Relaxed structures from a DFT study of a Si dangling bond (backed by two O and one Si) near the interface of SiO2 on Si(111)

They can include metastable forms and reference structures, such as a clean host or a free molecule. Learned potentials proposed many of the starting structures, and made any amorphous part.

A reaction's end (H7O85Si182, net moment 1 μB), relaxed in r2SCAN:
274
Lattice="11.5491 0 0 0 13.3358 0 -0.2515 0.7446 30.4363" pbc="T T T"
Si 7.61 0.199 0.638
Si 9.537 3.623 0.552
Si 11.435 0.282 0.683
Si 1.954 3.45 0.725
Si 0.028 6.897 0.724
Si 3.747 6.932 0.727
Si 1.85 10.274 0.708
Si 5.604 10.331 0.684
Si 9.585 10.26 0.662
Si 3.778 0.388 0.766
Si 5.669 3.598 0.803
Si 7.612 6.851 0.84
Si 7.588 9.166 1.339
Si 7.642 2.461 1.382
Si 11.455 2.507 1.428
Si 1.846 12.52 1.421
Si 1.892 5.715 1.478
Si 9.606 5.805 1.476
Si 11.489 9.135 1.476
Si 3.748 9.152 1.511
Si 5.67 12.523 1.494
Si 9.539 12.471 1.469
Si 5.653 5.815 1.569
Si 3.816 2.498 1.739
Si 7.615 9.157 3.743
Si 7.642 2.471 3.776
Si 11.469 2.493 3.808
Si 1.87 5.772 3.843
Si 9.584 5.802 3.832
Si 11.475 9.14 3.829
Si 1.845 12.498 3.799
Si 5.688 12.498 3.85
Si 9.545 12.479 3.824
Si 5.68 5.819 3.902
Si 3.771 9.151 3.857
Si 3.789 2.486 4.03
Si 9.552 1.369 4.603
Si 7.637 4.696 4.592
Si 11.486 4.694 4.642
Si 1.847 8.014 4.606
Si 9.532 8.041 4.588
Si 5.709 8.057 4.623
Si 3.757 11.383 4.624
Si 7.617 11.362 4.596
Si 11.475 11.372 4.601
Si 1.822 1.362 4.651
Si 5.74 1.366 4.667
Si 3.775 4.717 4.722
Si 1.832 1.359 7.011
Si 5.727 1.362 7.013
Si 9.552 1.368 6.967
Si 3.78 4.712 7.049
Si 7.639 4.705 6.955
Si 11.485 4.701 6.992
Si 1.853 8.026 6.961
Si 9.544 8.04 6.962
Si 5.711 8.052 6.981
Si 3.768 11.378 6.986
Si 7.629 11.361 6.961
Si 11.473 11.371 6.962
Si 1.837 10.248 7.748
Si 7.641 0.239 7.771
Si 11.454 0.245 7.785
Si 3.777 0.263 7.785
Si 1.847 3.587 7.79
Si 5.725 3.594 7.766
Si 9.551 3.592 7.752
Si 3.781 6.942 7.776
Si 7.624 6.926 7.768
Si 11.475 6.931 7.756
Si 5.699 10.272 7.768
Si 9.552 10.259 7.764
Si 1.853 3.592 10.138
Si 5.734 3.594 10.112
Si 9.554 3.598 10.102
Si -0.059 6.933 10.118
Si 3.784 6.932 10.124
Si 7.626 6.932 10.136
Si 1.834 10.242 10.105
Si 5.704 10.27 10.127
Si 9.557 10.265 10.133
Si 7.635 13.576 10.123
Si 11.453 13.58 10.146
Si 3.78 0.263 10.153
Si -0.088 2.48 10.894
Si 3.801 2.512 10.896
Si 7.649 2.462 10.892
Si 1.865 5.816 10.918
Si 5.695 5.806 10.918
Si 9.565 5.824 10.886
Si -0.085 9.139 10.947
Si 3.768 9.155 10.885
Si 7.631 9.164 10.917
Si 1.839 12.457 10.887
Si 5.709 12.482 10.938
Si 9.529 12.475 10.968
Si -0.08 2.483 13.239
Si 3.819 2.539 13.245
Si 7.667 2.459 13.242
Si 9.585 5.829 13.233
Si 3.765 9.153 13.227
Si 1.833 12.441 13.234
Si 1.883 5.815 13.283
Si 5.691 5.795 13.28
Si -0.095 9.13 13.326
Si 7.638 9.169 13.279
Si 5.71 12.485 13.307
Si 9.506 12.484 13.345
Si 1.887 1.366 13.852
Si 7.668 4.693 13.941
Si 5.719 1.401 14.03
Si -0.052 4.703 14.032
Si 5.698 8.043 13.962
Si 3.77 11.357 14.034
Si 9.574 1.385 14.131
Si 1.869 8.034 14.067
Si 9.509 8.012 14.123
Si -0.117 11.368 14.076
Si 3.772 4.725 14.197
Si 7.592 11.353 14.202
Si 1.927 1.342 16.137
Si 7.7 4.659 16.256
Si 5.694 8.042 16.281
Si 5.717 1.414 16.374
Si -0.013 4.714 16.381
Si 1.89 8.042 16.424
Si 3.743 11.346 16.382
Si 11.375 11.359 16.434
Si 9.607 1.409 16.529
Si 9.475 7.947 16.513
Si 3.775 4.731 16.648
Si 7.552 11.333 16.63
Si 3.8 13.586 17.043
Si 1.77 10.282 17.111
Si 0.067 13.616 17.083
Si 1.815 3.448 17.163
Si 5.808 3.643 17.169
Si 7.458 6.792 17.162
Si -0.04 6.934 17.162
Si 7.606 13.648 17.191
Si 9.623 3.684 17.251
Si 3.855 7.048 17.329
Si 5.558 10.157 17.293
Si 9.494 10.154 17.316
H 3.752 13.62 18.523
O 1.51 2.974 18.731
O 6.949 6.47 18.725
O 1.658 10.332 18.745
O 0.537 13.77 18.668
O 7.411 0.543 18.817
O 6.162 3.877 18.776
O 9.752 3.932 18.89
O 4.154 7.444 18.929
O 5.239 9.861 18.909
O 9.565 9.91 18.962
Si 0.149 6.868 19.51
Si 1.19 1.621 19.562
Si 6.589 5.174 19.661
Si 4.538 8.732 19.873
O 7.999 11.664 20.046
H 2.329 5.263 20.135
O 10.23 6.322 20.059
O 0.571 8.334 20.138
Si 9.54 4.843 20.225
H 3.016 4.974 20.158
Si 1.616 9.593 20.172
Si 8.028 13.27 20.165
O 2.533 1.083 20.282
Si 8.916 10.374 20.37
O 9.532 13.805 20.363
O 7.947 4.895 20.492
O 3.136 9.188 20.541
O 0.123 1.919 20.732
O 5.338 5.391 20.675
O 7.994 9.249 21.068
O 5.534 8.499 21.152
O 1.134 10.687 21.249
O 10.064 10.742 21.424
O 7.194 13.728 21.434
Si 10.629 0.917 21.454
O 4.774 1.376 21.541
O 10.195 4.202 21.535
Si 3.176 1.45 21.709
Si -0.118 11.315 22.036
O -0.16 12.928 21.971
Si 6.712 9.181 22.058
O 2.736 2.947 22.154
Si 5.206 5.532 22.282
Si 6.033 0.871 22.405
O 1.391 6.762 22.554
O 6.305 10.659 22.586
O 10.006 1.818 22.657
O 6.651 6.124 22.678
O 3.949 6.457 22.752
Si 10.455 3.373 22.884
H 0.577 7.124 22.913
O 2.66 13.761 22.862
O 5.133 4.121 23.07
O 6.628 2.026 23.348
O 0.446 3.42 23.281
O 5.563 13.006 23.351
Si 2.015 3.381 23.544
O 7.089 8.439 23.471
Si 2.56 6.333 23.598
O -0.012 10.852 23.566
Si 6.036 11.574 23.889
Si 7.02 6.919 24.02
Si 6.012 3.281 24.13
O 9.714 4.065 24.126
O 2.485 4.803 24.086
Si 2.281 0.699 24.423
O 8.419 6.36 24.645
O 2.375 2.288 24.679
O 0.754 13.609 24.681
O 7.236 4.074 24.792
O 4.822 11.032 24.801
O 2.296 10.867 24.94
O 7.34 11.741 24.85
H 9.864 13.073 24.861
O 2.362 7.162 24.984
Si 0.711 10.585 24.974
Si 8.648 4.791 25.065
O 5.785 6.624 25.052
O 5.048 2.833 25.347
O 0.562 9.025 25.307
O 3.308 13.231 25.376
Si 3.545 11.642 25.585
Si 11.106 13.066 25.629
Si 1.468 7.938 26.084
O 0.021 11.56 26.064
Si 7.545 11.975 26.443
O 9.087 4.672 26.617
Si 5.727 6.26 26.637
O 7.528 13.545 26.822
Si 5.09 3.238 26.913
O 8.947 11.295 26.89
O 10.926 13.986 26.934
O 5.798 4.695 27.02
O 0.35 7.122 26.955
O 7.036 7.021 27.157
O 2.478 8.593 27.171
O 3.759 11.413 27.175
O 4.355 6.783 27.277
O 6.368 11.257 27.257
O 3.625 3.304 27.566
O 5.91 2.115 27.722
O 8.475 2.425 27.799
O 10.929 3.166 27.802
O 10.637 9.368 27.792
Si 7.305 1.348 27.948
O 1.554 1.764 27.91
Si 9.414 3.723 27.888
Si -0.047 1.666 28.033
Si 3.76 8.078 28.017
O 4.908 9.21 28.027
Si 5.025 10.819 27.997
O 9.471 7.047 28.086
Si 10.912 7.779 28.068
Si 9.316 10.27 28.083
O 8.072 9.235 28.246
Si 7.972 7.623 28.29
Si 2.684 2.626 28.678
O 9.212 4.447 29.328
O 7.325 0.719 29.435
O 11.07 1.081 29.476
O 0.02 7.603 29.527
O 3.361 7.69 29.521
O 9.474 11.108 29.452
O 5.072 11.347 29.513
O 3.513 1.57 29.601
O 1.986 3.808 29.565
O 7.278 7.214 29.673
H 1.616 10.971 29.651
H 5.253 4.361 29.758

A reaction's end (H7O85Si182, net moment 1 μB), relaxed in r2SCAN:
274
Lattice="11.5491 0 0 0 13.3358 0 -0.2515 0.7446 30.4363" pbc="T T T"
Si 9.55 3.627 0.543
Si 7.621 0.201 0.644
Si 11.442 0.285 0.684
Si 1.962 3.45 0.719
Si 0.035 6.899 0.726
Si 3.754 6.937 0.739
Si 1.858 10.276 0.703
Si 5.609 10.334 0.676
Si 9.592 10.26 0.656
Si 3.785 0.389 0.763
Si 5.678 3.6 0.799
Si 7.621 6.853 0.838
Si 7.593 9.169 1.331
Si 7.652 2.466 1.376
Si 11.464 2.51 1.425
Si 1.853 12.52 1.419
Si 1.899 5.714 1.478
Si 9.614 5.806 1.474
Si 11.497 9.138 1.472
Si 3.756 9.157 1.513
Si 5.678 12.523 1.491
Si 9.549 12.47 1.47
Si 5.662 5.816 1.569
Si 3.824 2.5 1.734
Si 7.62 9.159 3.735
Si 7.651 2.471 3.769
Si 11.476 2.493 3.804
Si 1.876 5.771 3.842
Si 9.59 5.802 3.829
Si 11.483 9.142 3.823
Si 1.852 12.496 3.797
Si 5.695 12.497 3.846
Si 9.553 12.477 3.824
Si 5.688 5.818 3.901
Si 3.777 9.151 3.854
Si 3.796 2.486 4.025
Si 1.828 1.361 4.645
Si 9.559 1.368 4.599
Si 7.645 4.694 4.589
Si 11.491 4.692 4.639
Si 1.853 8.014 4.601
Si 9.538 8.044 4.575
Si 5.716 8.058 4.617
Si 3.764 11.38 4.62
Si 7.623 11.361 4.593
Si 11.482 11.37 4.603
Si 5.748 1.366 4.66
Si 3.782 4.716 4.719
Si 9.55 8.044 6.946
Si 1.838 1.355 7.003
Si 5.734 1.359 7.005
Si 9.558 1.367 6.963
Si 3.785 4.709 7.047
Si 7.646 4.702 6.951
Si 11.488 4.698 6.987
Si 1.858 8.026 6.956
Si 5.718 8.052 6.975
Si 3.774 11.368 6.979
Si 7.635 11.359 6.958
Si 11.478 11.368 6.964
Si 7.635 6.928 7.75
Si 11.475 6.931 7.741
Si 7.647 0.238 7.766
Si 11.46 0.243 7.783
Si 3.784 0.252 7.765
Si 1.85 3.583 7.782
Si 5.731 3.591 7.761
Si 9.556 3.588 7.751
Si 3.786 6.942 7.767
Si 1.843 10.245 7.75
Si 5.707 10.269 7.769
Si 9.556 10.257 7.766
Si 1.853 3.585 10.13
Si 5.74 3.589 10.107
Si 9.559 3.594 10.102
Si -0.065 6.934 10.098
Si 3.789 6.933 10.114
Si 7.642 6.936 10.113
Si 1.839 10.237 10.109
Si 5.714 10.266 10.129
Si 9.56 10.261 10.138
Si 3.785 13.576 10.126
Si 7.64 13.573 10.119
Si 11.458 13.577 10.143
Si -0.085 2.475 10.897
Si 3.803 2.484 10.852
Si 7.653 2.458 10.892
Si 1.859 5.818 10.885
Si 5.712 5.814 10.882
Si 9.567 5.822 10.882
Si -0.082 9.133 10.946
Si 3.777 9.152 10.886
Si 7.636 9.155 10.927
Si 1.843 12.455 10.888
Si 5.716 12.481 10.936
Si 9.533 12.474 10.967
Si -0.079 2.479 13.244
Si 3.82 2.483 13.194
Si 7.67 2.455 13.242
Si 1.865 5.823 13.248
Si 5.725 5.811 13.24
Si 9.586 5.827 13.231
Si 3.776 9.15 13.228
Si 1.836 12.439 13.238
Si -0.089 9.119 13.326
Si 7.638 9.155 13.297
Si 5.719 12.485 13.307
Si 9.51 12.483 13.344
Si 1.882 1.36 13.876
Si 3.789 4.697 13.942
Si 7.669 4.687 13.943
Si 5.725 1.401 14.04
Si -0.053 4.701 14.024
Si 5.693 8.038 13.999
Si 3.779 11.357 14.027
Si 9.575 1.384 14.141
Si 1.882 8.031 14.064
Si 9.518 8.004 14.137
Si -0.115 11.359 14.068
Si 7.598 11.347 14.199
Si 1.927 1.352 16.168
Si 7.656 4.663 16.257
Si 5.672 8.02 16.332
Si 5.706 1.434 16.389
Si -0.036 4.74 16.369
Si 1.901 8.032 16.419
Si 3.753 11.35 16.37
Si 11.376 11.35 16.425
Si 9.603 1.421 16.542
Si 9.479 7.943 16.532
Si 7.554 11.334 16.623
Si 1.783 10.281 17.087
Si 0.056 13.603 17.092
Si 3.803 13.583 17.054
Si 1.737 3.445 17.218
Si 7.459 6.788 17.187
Si -0.029 6.952 17.184
Si 7.599 13.651 17.183
Si 5.834 3.63 17.298
Si 9.601 3.71 17.255
Si 5.56 10.167 17.309
Si 9.494 10.154 17.319
Si 3.834 7.064 17.44
Si 3.727 4.688 17.533
H 3.765 13.596 18.535
O 1.282 2.95 18.745
O 1.697 10.357 18.719
O 0.486 13.71 18.693
O 7.39 0.52 18.809
O 6.973 6.449 18.752
O 6.438 3.802 18.851
O 9.736 3.989 18.887
O 5.265 9.936 18.94
H 3.672 4.561 19.027
O 4.098 7.574 19.01
O 9.568 9.908 18.967
Si 0.234 6.892 19.515
Si 1.103 1.582 19.583
Si 6.692 5.157 19.722
H 1.296 5.926 19.876
Si 4.529 8.85 19.93
O 7.967 11.633 20.033
O 10.334 6.34 20.079
O 0.652 8.361 20.125
O 2.503 1.118 20.248
Si 9.618 4.883 20.248
Si 1.627 9.667 20.167
Si 7.987 13.238 20.16
Si 8.894 10.354 20.37
O 9.485 13.775 20.388
O 8.042 4.992 20.595
O 3.152 9.362 20.609
O 5.39 5.342 20.682
O 0.084 1.845 20.796
O 7.981 9.219 21.065
O 5.511 8.556 21.2
O 1.067 10.777 21.188
O 7.133 13.69 21.418
Si 10.544 0.897 21.511
O 4.739 1.39 21.534
O 10.317 4.195 21.513
O 10.014 10.723 21.451
Si 3.14 1.471 21.683
O 2.7 2.971 22.128
Si 6.718 9.205 22.082
Si -0.173 11.311 22.055
O 11.269 12.918 22.091
Si 5.196 5.522 22.281
Si 5.997 0.875 22.394
O 1.361 6.834 22.594
O 6.359 10.703 22.586
O 9.901 1.848 22.662
O 6.616 6.155 22.697
O 3.913 6.43 22.717
O 2.623 13.773 22.83
Si 10.452 3.373 22.885
H 0.587 7.249 22.98
O 5.117 4.128 23.099
O 6.621 2.034 23.313
O 0.422 3.289 23.352
O 5.534 13.023 23.364
Si 2 3.364 23.544
O 7.072 8.466 23.501
Si 2.539 6.34 23.596
O 0.002 10.78 23.556
Si 6.048 11.599 23.891
Si 6.991 6.942 24.04
Si 6.019 3.276 24.13
O 9.719 4.147 24.082
O 2.413 4.809 24.063
Si 2.298 0.697 24.407
O 2.441 2.283 24.664
O 8.389 6.386 24.664
O 0.775 13.623 24.702
O 7.25 4.07 24.778
O 4.842 11.015 24.79
O 2.31 10.845 24.927
O 7.347 11.78 24.854
H 9.885 13.068 24.858
O 2.395 7.146 25.005
Si 0.727 10.558 24.968
Si 8.646 4.816 25.055
O 5.757 6.639 25.07
O 0.58 9.001 25.316
O 3.328 13.211 25.34
O 5.084 2.803 25.358
Si 3.559 11.625 25.566
Si 11.124 13.057 25.63
O 0.037 11.546 26.047
Si 1.49 7.921 26.097
Si 7.557 11.987 26.447
O 9.101 4.673 26.601
Si 5.724 6.255 26.65
O 7.543 13.554 26.835
Si 5.101 3.226 26.918
O 8.957 11.296 26.885
O 10.931 13.961 26.946
O 5.804 4.686 27.015
O 0.369 7.109 26.968
O 7.04 7.009 27.162
O 2.493 8.591 27.18
O 3.769 11.406 27.159
O 4.361 6.768 27.317
O 6.38 11.264 27.258
O 3.63 3.296 27.558
O 5.912 2.111 27.748
O 8.473 2.441 27.801
O 10.934 3.156 27.783
O 10.646 9.365 27.785
O 1.558 1.759 27.907
Si 9.425 3.728 27.877
Si 7.315 1.354 27.96
Si -0.042 1.658 28.03
Si 3.773 8.081 28.03
O 4.924 9.209 28.024
Si 5.034 10.819 27.99
O 9.48 7.045 28.08
Si 10.922 7.776 28.068
Si 9.324 10.267 28.076
O 8.08 9.232 28.235
Si 7.981 7.62 28.286
Si 2.688 2.622 28.673
O 9.237 4.454 29.319
O 9.482 11.104 29.446
O 7.347 14.054 29.443
O 11.074 1.088 29.478
O 0.023 7.605 29.53
O 3.365 7.71 29.535
O 5.069 11.349 29.506
O 3.516 1.568 29.598
O 1.991 3.806 29.559
H 1.627 10.973 29.647
O 7.29 7.216 29.673
H 5.259 4.366 29.754

A reaction's end (H7O85Si182, net moment 1 μB), relaxed in HSE06:
274
Lattice="11.5491 0 0 0 13.3358 0 -0.2515 0.7446 30.4363" pbc="T T T"
Si 9.544 3.619 0.559
Si 7.608 0.208 0.657
Si 11.442 0.283 0.701
Si 1.959 3.454 0.748
Si 0.027 6.901 0.735
Si 3.752 6.932 0.735
Si 1.849 10.28 0.734
Si 5.6 10.333 0.695
Si 9.585 10.259 0.68
Si 3.779 0.394 0.792
Si 5.675 3.6 0.834
Si 7.617 6.855 0.858
Si 7.648 2.466 1.406
Si 11.46 2.508 1.445
Si 7.586 9.17 1.358
Si 1.849 12.523 1.447
Si 1.894 5.72 1.487
Si 9.61 5.802 1.487
Si 11.49 9.137 1.495
Si 3.748 9.152 1.525
Si 5.671 12.523 1.508
Si 9.54 12.474 1.477
Si 5.657 5.819 1.584
Si 3.82 2.502 1.763
Si 7.646 2.474 3.792
Si 11.47 2.495 3.821
Si 1.871 5.776 3.85
Si 9.585 5.802 3.841
Si 11.475 9.142 3.844
Si 7.614 9.16 3.757
Si 1.846 12.5 3.818
Si 9.546 12.482 3.831
Si 5.682 5.823 3.914
Si 3.772 9.152 3.868
Si 5.689 12.499 3.861
Si 3.79 2.489 4.05
Si 9.554 1.37 4.614
Si 7.638 4.699 4.601
Si 11.488 4.696 4.65
Si 1.848 8.016 4.614
Si 9.532 8.041 4.595
Si 5.71 8.06 4.634
Si 3.759 11.384 4.635
Si 7.619 11.365 4.604
Si 11.474 11.374 4.61
Si 1.822 1.365 4.664
Si 5.742 1.367 4.676
Si 3.775 4.722 4.73
Si 1.831 1.361 7.019
Si 5.727 1.363 7.018
Si 9.553 1.37 6.974
Si 7.638 4.708 6.96
Si 11.485 4.703 6.997
Si 1.853 8.028 6.967
Si 9.543 8.04 6.967
Si 5.711 8.055 6.989
Si 3.768 11.379 6.993
Si 7.629 11.364 6.966
Si 11.471 11.373 6.967
Si 3.779 4.715 7.054
Si 1.836 10.25 7.75
Si 7.642 0.241 7.773
Si 11.454 0.246 7.789
Si 3.777 0.265 7.787
Si 1.847 3.589 7.793
Si 5.724 3.596 7.766
Si 9.551 3.594 7.753
Si 3.781 6.945 7.779
Si 7.624 6.928 7.771
Si 11.474 6.933 7.758
Si 5.7 10.274 7.771
Si 9.551 10.261 7.765
Si 1.852 3.594 10.137
Si 5.733 3.596 10.108
Si 9.553 3.601 10.101
Si -0.061 6.935 10.117
Si 3.783 6.934 10.123
Si 7.624 6.933 10.136
Si 1.831 10.243 10.103
Si 5.703 10.272 10.127
Si 9.556 10.266 10.13
Si 7.633 13.578 10.122
Si 11.452 13.582 10.145
Si 3.778 0.266 10.152
Si -0.09 2.483 10.888
Si 3.801 2.514 10.891
Si 7.647 2.465 10.887
Si 1.863 5.818 10.913
Si 5.693 5.807 10.912
Si 9.563 5.827 10.883
Si -0.088 9.141 10.943
Si 3.766 9.158 10.879
Si 7.63 9.165 10.911
Si 1.838 12.459 10.883
Si 5.707 12.486 10.934
Si 9.527 12.476 10.962
Si -0.082 2.486 13.229
Si 3.818 2.542 13.237
Si 7.664 2.461 13.233
Si 9.582 5.832 13.229
Si 3.762 9.155 13.218
Si 1.83 12.442 13.226
Si 1.879 5.817 13.273
Si 5.688 5.796 13.271
Si -0.1 9.131 13.319
Si 7.636 9.17 13.269
Si 5.706 12.489 13.298
Si 9.504 12.486 13.334
Si 1.885 1.369 13.836
Si 7.664 4.694 13.931
Si 5.694 8.045 13.946
Si 5.717 1.404 14.023
Si -0.054 4.704 14.021
Si 3.767 11.359 14.022
Si 9.572 1.387 14.116
Si 1.865 8.035 14.053
Si 9.506 8.015 14.118
Si 11.429 11.369 14.065
Si 3.768 4.728 14.185
Si 7.588 11.355 14.183
Si 1.927 1.345 16.117
Si 7.694 4.66 16.244
Si 5.69 8.044 16.262
Si 5.716 1.417 16.366
Si -0.016 4.714 16.367
Si 1.884 8.043 16.406
Si 3.738 11.348 16.367
Si 11.369 11.362 16.421
Si 9.606 1.411 16.508
Si 9.468 7.951 16.506
Si 3.77 4.737 16.63
Si 7.544 11.335 16.602
Si 3.797 13.588 17.023
Si 1.814 3.448 17.148
Si 7.449 6.792 17.147
Si -0.045 6.934 17.145
Si 1.764 10.282 17.091
Si 0.068 13.62 17.061
Si 5.801 3.649 17.157
Si 9.619 3.685 17.232
Si 7.609 13.646 17.171
Si 3.852 7.055 17.31
Si 5.554 10.159 17.271
Si 9.483 10.163 17.301
H 3.743 13.626 18.502
O 0.542 13.775 18.642
O 1.517 2.969 18.713
O 6.936 6.47 18.705
O 1.653 10.32 18.723
O 7.428 0.524 18.796
O 6.143 3.888 18.763
O 9.744 3.932 18.867
O 4.154 7.457 18.905
O 5.247 9.863 18.885
O 9.536 9.942 18.947
Si 1.197 1.616 19.543
Si 0.163 6.853 19.492
Si 6.581 5.18 19.648
Si 4.545 8.739 19.852
O 10.253 6.3 20.049
H 3.023 4.969 20.135
H 2.335 5.258 20.097
O 0.59 8.317 20.113
Si 1.621 9.585 20.149
O 7.991 11.677 20.089
Si 9.538 4.836 20.205
Si 8.029 13.282 20.161
O 2.54 1.083 20.266
Si 8.909 10.38 20.369
O 9.534 13.807 20.354
O 7.947 4.906 20.461
O 3.144 9.199 20.515
O 0.133 1.899 20.717
O 5.344 5.389 20.68
O 5.537 8.507 21.134
O 7.992 9.249 21.059
O 1.133 10.674 21.225
Si 10.637 0.903 21.44
O 10.07 10.716 21.416
O 7.192 13.789 21.408
O 4.764 1.373 21.548
O 10.166 4.175 21.516
Si 3.168 1.447 21.7
Si -0.114 11.296 22.02
O -0.167 12.906 21.953
O 2.724 2.94 22.143
Si 6.717 9.166 22.052
Si 5.212 5.517 22.288
Si 6.029 0.871 22.4
O 10.024 1.8 22.648
O 1.41 6.78 22.559
O 6.311 10.628 22.612
O 6.657 6.096 22.688
O 3.962 6.444 22.77
O 2.645 13.76 22.849
Si 10.447 3.361 22.868
H 0.605 7.153 22.916
O 5.137 4.106 23.069
O 0.436 3.44 23.254
O 5.582 12.979 23.315
O 6.603 2.006 23.377
O 7.112 8.409 23.449
Si 2 3.379 23.527
O 0.01 10.833 23.548
Si 2.565 6.327 23.603
Si 6.04 11.563 23.896
Si 7.036 6.9 24.02
Si 6.003 3.275 24.144
O 9.702 4.038 24.113
O 2.475 4.795 24.072
Si 2.27 0.695 24.409
O 8.429 6.335 24.646
O 2.349 2.283 24.66
O 0.752 13.592 24.678
O 7.235 4.058 24.801
O 4.818 11.042 24.805
O 7.331 11.745 24.869
H 9.857 13.098 24.891
O 2.354 7.14 24.997
Si 0.716 10.576 24.964
O 2.296 10.869 24.954
Si 8.651 4.766 25.066
O 5.808 6.632 25.062
O 0.574 9.016 25.299
O 5.033 2.855 25.363
O 3.305 13.236 25.357
Si 3.543 11.653 25.587
Si 11.112 13.059 25.638
O 0.006 11.543 26.044
Si 1.463 7.927 26.089
Si 7.534 11.973 26.462
O 9.102 4.644 26.613
Si 5.735 6.271 26.643
Si 5.091 3.254 26.927
O 8.935 11.298 26.912
O 7.514 13.538 26.85
O 5.796 4.709 27.03
O 0.339 7.127 26.963
O 10.972 13.961 26.958
O 7.038 7.025 27.178
O 2.467 8.575 27.182
O 3.759 11.44 27.178
O 4.363 6.797 27.276
O 6.359 11.253 27.27
O 3.638 3.317 27.601
O 5.92 2.131 27.723
O 8.486 2.41 27.803
O 10.936 3.145 27.806
O 10.628 9.37 27.799
O 1.572 1.776 27.934
Si 9.425 3.704 27.893
Si 7.303 1.353 27.963
Si 3.755 8.078 28.023
O 4.882 9.225 28.027
Si 5.012 10.829 28.006
Si -0.024 1.657 28.051
O 9.47 7.049 28.098
Si 10.907 7.784 28.079
Si 9.31 10.269 28.098
Si 7.975 7.626 28.307
O 8.072 9.235 28.258
Si 2.695 2.637 28.707
O 9.226 4.421 29.336
O 7.315 0.747 29.456
O 11.098 1.081 29.496
O 0.007 7.614 29.539
O 3.377 7.687 29.531
O 9.473 11.093 29.472
O 5.067 11.343 29.525
O 3.514 1.58 29.632
O 1.994 3.815 29.592
O 7.29 7.225 29.694
H 1.612 10.986 29.679
H 5.265 4.36 29.79
